Relaxed point defects in BaZnS2 (Pnma)

Each is one defect in a periodic cell, named by the atoms that it adds and removes. Nearby atoms may have rearranged, and its site needn't be the most stable one. Unless it was free, the lattice is the bulk crystal's, which may come from another functional.

Zn in place of one S atom (Ba16S31Zn17, charge +4), relaxed in r2SCAN:
64
Lattice="7.0812 -8.0808 0 7.0812 8.0808 0 0 0 13.9035" pbc="T T T"
S 9.162 -5.039 0.837
S 1.863 -0.952 0.785
S 8.807 3.078 0.845
S 8.826 -1.017 0.858
Ba 5.517 3.117 1.278
Ba 5.212 -0.959 1.571
Ba 12.308 -0.988 1.585
Ba 5.122 -4.999 1.782
Zn 8.694 -3.098 1.936
Zn 8.958 1.045 1.877
Zn 1.675 1.049 1.95
Zn 8.88 5.166 2.02
S 6.912 -7.079 3.366
S 7.008 -2.871 3.442
S 10.486 0.835 3.543
S 7.013 5.031 3.455
S 3.535 -2.831 3.573
S 3.374 0.936 3.792
S 10.693 -3.468 3.912
S 6.699 1.499 3.902
Zn 4.748 2.705 4.24
Zn 5.206 0.067 4.836
Zn 5.355 5.742 4.777
Zn 12.305 1.063 5.005
Zn 5.268 -3.13 5.069
Ba 1.498 -1.008 5.319
Ba 9.098 3.09 5.282
Ba 8.317 -5.079 5.355
Ba 8.751 -1.04 5.374
S 5.224 -5.088 6.269
S 12.362 -0.84 6.352
S 5.535 -1.291 6.466
S 8.864 -3.062 7.723
S 1.753 1.018 7.704
S 8.693 1.036 7.689
S 8.643 5.043 7.696
Ba 5.525 0.929 8.826
Ba 12.585 1.065 8.848
Ba 5.475 5.144 8.848
Zn 8.858 -5.071 8.944
Ba 5.52 -3.118 8.9
Zn 1.812 -1.011 8.905
Zn 8.893 -1.003 8.902
Zn 8.904 3.037 8.91
S 3.649 -1.046 10.324
S 10.711 -0.948 10.341
S 3.667 3.021 10.264
S 10.695 3.025 10.398
S 7.199 3.049 10.509
S 7.218 -1.049 10.554
S 7.216 7.129 10.561
S 7.238 -5.069 10.652
Zn 5.342 3.046 11.832
Zn 5.359 -1.078 11.925
Zn 12.436 -0.885 11.921
Zn 5.347 -5.044 12.008
Ba 9.081 -3.017 12.147
Ba 8.966 1.02 12.146
Ba 8.997 5.073 12.149
Ba 2.028 1.008 12.154
S 5.27 5.119 13.029
S 5.317 1.003 13.06
S 5.235 -3.032 13.207
S 12.264 1.053 13.225

Zn in place of one S atom (Ba16S31Zn17, charge -2), relaxed in r2SCAN:
64
Lattice="7.0812 -8.0808 0 7.0812 8.0808 0 0 0 13.9035" pbc="T T T"
S 8.922 -5.051 0.724
S 1.853 -0.988 0.692
S 8.93 -1.028 0.691
S 8.892 3.032 0.709
Ba 5.03 -5.041 1.766
Ba 5.011 -1.001 1.807
Ba 12.083 -1.022 1.806
Ba 5.057 3.03 1.847
Zn 8.729 0.987 1.911
Zn 8.731 5.075 1.911
Zn 8.803 -3.032 1.954
Zn 1.723 1.013 1.955
S 6.885 -7.076 3.304
S 6.888 -3.024 3.307
S 6.902 0.964 3.303
S 6.903 5.103 3.299
S 3.333 -3.069 3.608
S 10.448 -3.052 3.649
S 10.417 1.052 3.604
S 3.368 1.032 3.651
Zn 5.195 -3.099 5.01
Zn 12.276 1.078 5.011
Ba 8.422 3.028 5.138
Ba 8.472 -5.05 5.167
Ba 1.524 -1.004 5.187
Ba 8.606 -1.009 5.189
Zn 5.299 0.932 5.227
Zn 5.305 5.12 5.226
S 5.349 -5.05 6.243
S 5.373 -1.188 6.254
S 12.446 -0.836 6.251
Zn 4.855 3.026 6.268
S 8.745 -2.962 7.672
S 1.643 0.95 7.671
S 8.724 1.048 7.666
S 8.71 5.028 7.662
Zn 3.045 3.014 8.023
Ba 5.549 0.931 8.735
Ba 5.523 5.13 8.733
Ba 5.645 -3.084 8.772
Ba 12.714 1.069 8.771
Zn 1.842 -1.027 8.855
Zn 8.928 -0.986 8.856
Zn 8.942 3.045 8.896
S 3.688 -1.054 10.298
S 10.767 -0.958 10.305
S 10.759 3.035 10.321
S 3.655 3.03 10.36
S 7.216 3.034 10.533
S 7.215 -5.054 10.646
S 7.232 -1.01 10.597
S 7.228 7.065 10.595
Zn 5.356 3.029 11.944
Zn 5.442 -5.05 12.01
Zn 5.366 -1.013 12.007
Zn 12.446 -1.008 12.01
Ba 9.068 -3.059 12.095
Ba 1.986 1.036 12.087
Ba 9.057 1.018 12.133
Ba 9.067 5.039 12.134
S 5.155 -3.016 13.227
S 5.259 1.013 13.202
S 12.236 0.996 13.228
S 5.248 5.046 13.201

Zn in place of one S atom (Ba16S31Zn17, charge -4), relaxed in r2SCAN:
64
Lattice="7.0812 -8.0808 0 7.0812 8.0808 0 0 0 13.9035" pbc="T T T"
S 1.804 -1.004 0.631
S 8.882 -1.001 0.639
S 8.842 -5.05 0.704
S 8.922 3.035 0.696
Ba 5.003 -5.043 1.774
Ba 4.981 -1.029 1.808
Ba 12.06 -1.003 1.811
Zn 8.721 -3.002 1.913
Zn 1.641 0.982 1.911
Zn 8.71 0.999 1.9
Ba 4.995 3.04 1.922
Zn 8.699 5.075 1.9
S 6.853 -7.056 3.319
S 6.851 -3.042 3.322
S 6.874 0.954 3.277
S 6.867 5.114 3.276
S 10.368 -2.959 3.547
S 3.289 0.938 3.546
S 3.286 -3.092 3.612
S 10.371 1.075 3.616
Zn 5.147 -3.093 5.025
Zn 12.239 1.079 5.023
Ba 8.605 -5.046 5.138
Ba 1.459 -1.023 5.188
Ba 8.545 -1.008 5.19
Zn 5.175 1.052 5.231
Zn 5.17 5.008 5.229
Ba 8.252 3.04 5.251
S 5.391 -5.049 6.241
S 5.336 -1.153 6.217
S 12.413 -0.863 6.211
Zn 5.197 3.029 6.5
S 8.674 -2.951 7.666
S 1.593 0.936 7.666
S 8.892 1.003 7.702
S 8.879 5.058 7.699
Zn 3.179 3.03 7.922
Ba 5.616 -3.068 8.741
Ba 5.666 0.948 8.74
Ba 12.69 1.037 8.746
Ba 5.669 5.13 8.713
Zn 1.898 -0.996 8.848
Zn 8.979 -1.025 8.859
Zn 8.894 3.031 8.89
S 3.713 -1.037 10.334
S 10.792 -0.991 10.349
S 10.77 3.035 10.308
S 3.687 3.039 10.366
S 7.205 -5.049 10.618
S 7.268 -1.03 10.627
S 7.278 3.036 10.617
S 7.269 7.081 10.629
Zn 5.354 3.031 11.948
Zn 5.434 -5.057 11.986
Zn 5.393 -0.991 12.019
Zn 12.482 -1.04 12.023
Ba 9.104 -3.086 12.073
Ba 9.099 1.018 12.131
Ba 2.018 1.056 12.059
Ba 9.099 5.042 12.137
S 5.174 -3.018 13.222
S 5.259 1.018 13.24
S 12.251 0.993 13.229
S 5.255 5.035 13.244

Zn in place of one S atom (Ba16S31Zn17, charge +1, atomic moments summing to 0.5 μB), relaxed in r2SCAN:
64
Lattice="7.0812 -8.0808 0 7.0812 8.0808 0 0 0 13.9035" pbc="T T T"
S 1.412 -1.02 0.621
S 8.872 -5.066 0.706
S 8.894 -1.007 0.768
S 8.979 3.099 0.797
Ba 5.809 -1.082 1.487
Ba 5.165 2.995 1.726
Ba 5.204 -5.028 1.759
Ba 12.397 -1.041 1.776
Zn 1.797 0.952 1.836
Zn 8.834 5.177 1.947
Zn 8.849 -3.08 1.951
Zn 8.816 1.074 1.969
S 7.123 -7.054 3.493
S 7.061 -3.155 3.477
S 10.588 -3.084 3.5
S 3.518 -2.314 3.466
Zn 3.523 0.244 3.465
S 6.966 1.031 3.451
S 10.589 1.013 3.493
S 7.039 4.939 3.463
Zn 5.265 -2.918 4.998
Zn 12.378 1.061 5.001
Zn 5.268 5.025 5.014
Zn 5.195 0.979 5.122
Ba 8.897 -5.071 5.241
Ba 8.759 -1.032 5.196
Ba 8.853 3.029 5.205
Ba 1.262 -1.083 5.433
S 5.144 -4.982 6.161
S 12.307 -1.001 6.212
S 5.561 -1.019 6.318
S 5.258 3.028 6.255
S 8.813 -3.049 7.694
S 1.629 0.997 7.709
S 8.798 1.002 7.673
S 8.721 5.012 7.722
Ba 5.486 -3.038 8.728
Ba 5.497 1.005 8.744
Ba 12.48 1.02 8.708
Ba 5.403 5.049 8.743
Zn 8.883 -5.061 8.909
Zn 1.772 -1.037 8.922
Zn 8.893 -1.015 8.903
Zn 8.861 2.987 8.908
S 3.627 -1.018 10.301
S 3.628 3.006 10.339
S 10.699 3.037 10.331
S 10.707 -0.992 10.366
S 7.163 -5.062 10.521
S 7.196 -1.011 10.543
S 7.171 3.029 10.54
S 7.133 7.071 10.512
Zn 5.322 -5.101 11.947
Zn 5.317 -1.039 11.9
Zn 12.431 -1.02 12.005
Zn 5.34 3.026 11.956
Ba 9.017 -3.044 12.126
Ba 1.897 0.987 12.104
Ba 8.981 5.056 12.128
Ba 9.013 1.026 12.162
S 5.223 -3.067 13.123
S 5.24 0.99 13.136
S 12.283 1.005 13.206
S 5.203 5.024 13.191

Zn in place of one S atom (Ba16S31Zn17, charge +3, atomic moments summing to 0.5 μB), relaxed in r2SCAN:
64
Lattice="7.0812 -8.0808 0 7.0812 8.0808 0 0 0 13.9035" pbc="T T T"
S 9.11 -5.05 0.8
S 8.946 -1.053 0.82
S 1.868 -0.965 0.821
S 8.803 3.03 0.839
Ba 5.355 3.03 1.512
Ba 5.232 -1.007 1.607
Ba 12.307 -1.016 1.612
Ba 5.101 -5.047 1.764
Zn 8.762 -3.082 1.948
Zn 1.679 1.063 1.948
Zn 8.815 0.97 1.992
Zn 8.816 5.093 1.992
S 6.973 -7.125 3.391
S 6.973 -2.975 3.39
S 3.494 -2.877 3.53
S 10.575 0.861 3.53
S 6.983 1.11 3.503
S 6.984 4.946 3.503
S 10.574 -3.226 3.798
S 3.499 1.223 3.81
Zn 5.336 0.325 4.809
Zn 4.561 3.044 4.843
Zn 5.335 5.732 4.81
Zn 5.234 -3.092 5.018
Zn 12.315 1.071 5.018
Ba 8.999 3.031 5.215
Ba 8.272 -5.048 5.336
Ba 1.639 -1 5.276
Ba 8.712 -1.02 5.275
S 5.185 -5.051 6.263
S 5.398 -1.198 6.374
S 12.488 -0.822 6.373
S 8.843 -3.042 7.702
S 1.764 1.023 7.703
S 8.688 1.025 7.669
S 8.691 5.038 7.67
Ba 5.502 -3.076 8.845
Ba 5.49 0.948 8.797
Ba 12.584 1.058 8.847
Ba 5.49 5.114 8.798
Zn 8.898 -5.049 8.925
Zn 1.811 -1.021 8.904
Zn 8.892 -0.998 8.903
Zn 8.896 3.031 8.897
S 3.641 -1.046 10.339
S 10.722 -0.972 10.337
S 3.675 3.03 10.298
S 10.691 3.031 10.379
S 7.195 3.03 10.511
S 7.239 -5.05 10.606
S 7.21 -1.027 10.551
S 7.211 7.089 10.551
Zn 5.359 -1.069 11.942
Zn 12.44 -0.957 11.943
Zn 5.363 3.03 11.899
Zn 5.354 -5.054 11.968
Ba 9.076 -3.017 12.149
Ba 1.997 0.998 12.148
Ba 8.986 1.008 12.178
Ba 8.987 5.051 12.178
S 5.304 0.993 13.106
S 5.304 5.066 13.108
S 5.235 -3.052 13.189
S 12.316 1.026 13.191

Zn in place of one S atom (Ba16S31Zn17, charge -1, atomic moments summing to 0.5 μB), loosely relaxed in r2SCAN:
64
Lattice="7.0812 -8.0808 0 7.0812 8.0808 0 0 0 13.9035" pbc="T T T"
S 8.931 -5.05 0.726
S 1.811 -1.002 0.719
S 8.895 -1.02 0.72
S 8.843 3.033 0.742
Ba 5.024 -5.045 1.734
Ba 5.029 -0.991 1.783
Ba 12.113 -1.041 1.783
Ba 5.076 3.038 1.817
Zn 8.711 0.992 1.941
Zn 8.707 5.07 1.945
Zn 8.804 -3.033 1.952
Zn 1.722 1.012 1.95
S 6.879 -7.081 3.292
S 6.879 -3.02 3.292
S 6.891 0.992 3.376
S 6.887 5.071 3.381
S 3.356 -3.042 3.588
S 10.455 -3.047 3.642
S 3.373 1.029 3.637
S 10.437 1.02 3.588
Zn 5.209 -3.085 5.006
Zn 12.29 1.063 5.006
Ba 8.449 -5.044 5.091
Ba 8.565 3.039 5.145
Ba 1.523 -1.003 5.17
Ba 8.599 -1.035 5.171
Zn 5.227 0.877 5.237
Zn 5.222 5.187 5.24
S 5.337 -5.052 6.22
Zn 4.923 3.03 6.228
S 5.396 -1.194 6.282
S 12.48 -0.827 6.286
S 8.758 -3.005 7.646
S 1.682 0.991 7.643
S 8.718 1.026 7.66
S 8.715 5.038 7.662
Zn 2.779 3.036 8.189
Ba 5.618 -3.09 8.776
Ba 5.553 0.921 8.759
Ba 12.702 1.073 8.781
Ba 5.554 5.147 8.766
Zn 1.872 -1.021 8.858
Zn 8.953 -0.996 8.858
Zn 8.953 3.031 8.886
S 3.688 -1.056 10.306
S 10.767 -0.957 10.308
S 3.674 3.033 10.324
S 10.75 3.034 10.326
S 7.221 3.031 10.513
S 7.228 -5.049 10.633
S 7.247 -1.022 10.568
S 7.248 7.083 10.571
Zn 5.393 3.026 11.941
Zn 5.443 -5.052 11.998
Zn 5.385 -1.027 11.987
Zn 12.464 -0.993 11.988
Ba 9.072 -3.061 12.104
Ba 1.992 1.038 12.102
Ba 9.051 1.031 12.156
Ba 9.053 5.034 12.155
S 5.163 -3.016 13.208
S 5.254 1.011 13.173
S 12.241 0.995 13.212
S 5.25 5.047 13.168

Zn in place of one S atom (Ba16S31Zn17, charge -3, atomic moments summing to 0.4 μB), relaxed in r2SCAN:
64
Lattice="7.0812 -8.0808 0 7.0812 8.0808 0 0 0 13.9035" pbc="T T T"
S 8.882 -5.049 0.712
S 1.827 -1.008 0.667
S 8.899 -1.006 0.67
S 8.915 3.033 0.702
Ba 5.019 -5.043 1.761
Ba 4.998 -1.027 1.805
Ba 12.075 -1.003 1.81
Zn 8.762 -3.006 1.932
Zn 1.679 0.988 1.927
Zn 8.717 1.002 1.911
Ba 5.016 3.043 1.872
Zn 8.718 5.065 1.912
S 6.875 -7.058 3.312
S 6.876 -3.038 3.314
S 6.881 0.959 3.288
S 6.88 5.111 3.285
S 3.308 -3.093 3.62
S 10.413 -2.982 3.579
S 3.331 0.966 3.575
S 10.388 1.078 3.62
Zn 5.18 -3.103 5.017
Zn 12.262 1.085 5.015
Ba 8.581 -5.044 5.144
Ba 1.492 -1.018 5.19
Ba 8.58 -1.014 5.193
Zn 5.219 0.99 5.226
Ba 8.307 3.04 5.205
Zn 5.223 5.07 5.228
S 5.405 -5.05 6.235
S 5.356 -1.172 6.23
S 12.433 -0.845 6.229
Zn 4.991 3.029 6.397
S 8.703 -2.969 7.676
S 1.61 0.945 7.675
S 8.803 1.016 7.687
S 8.797 5.047 7.686
Zn 3.096 3.017 8.004
Ba 5.613 0.943 8.728
Ba 5.602 5.121 8.72
Ba 5.629 -3.069 8.75
Ba 12.705 1.047 8.754
Zn 1.877 -1.009 8.86
Zn 8.961 -1.015 8.862
Zn 8.909 3.032 8.893
S 3.703 -1.043 10.321
S 10.783 -0.974 10.328
S 10.765 3.035 10.304
S 3.666 3.036 10.378
S 7.208 -5.048 10.625
S 7.255 -1.018 10.612
S 7.253 3.035 10.581
S 7.253 7.071 10.613
Zn 5.356 3.029 11.946
Zn 5.434 -5.054 11.991
Zn 5.38 -0.997 12.01
Zn 12.465 -1.028 12.011
Ba 9.081 -3.075 12.085
Ba 1.997 1.049 12.075
Ba 9.083 1.024 12.134
Ba 9.088 5.04 12.136
S 5.168 -3.016 13.218
S 5.259 1.017 13.226
S 12.247 0.995 13.222
S 5.249 5.041 13.224
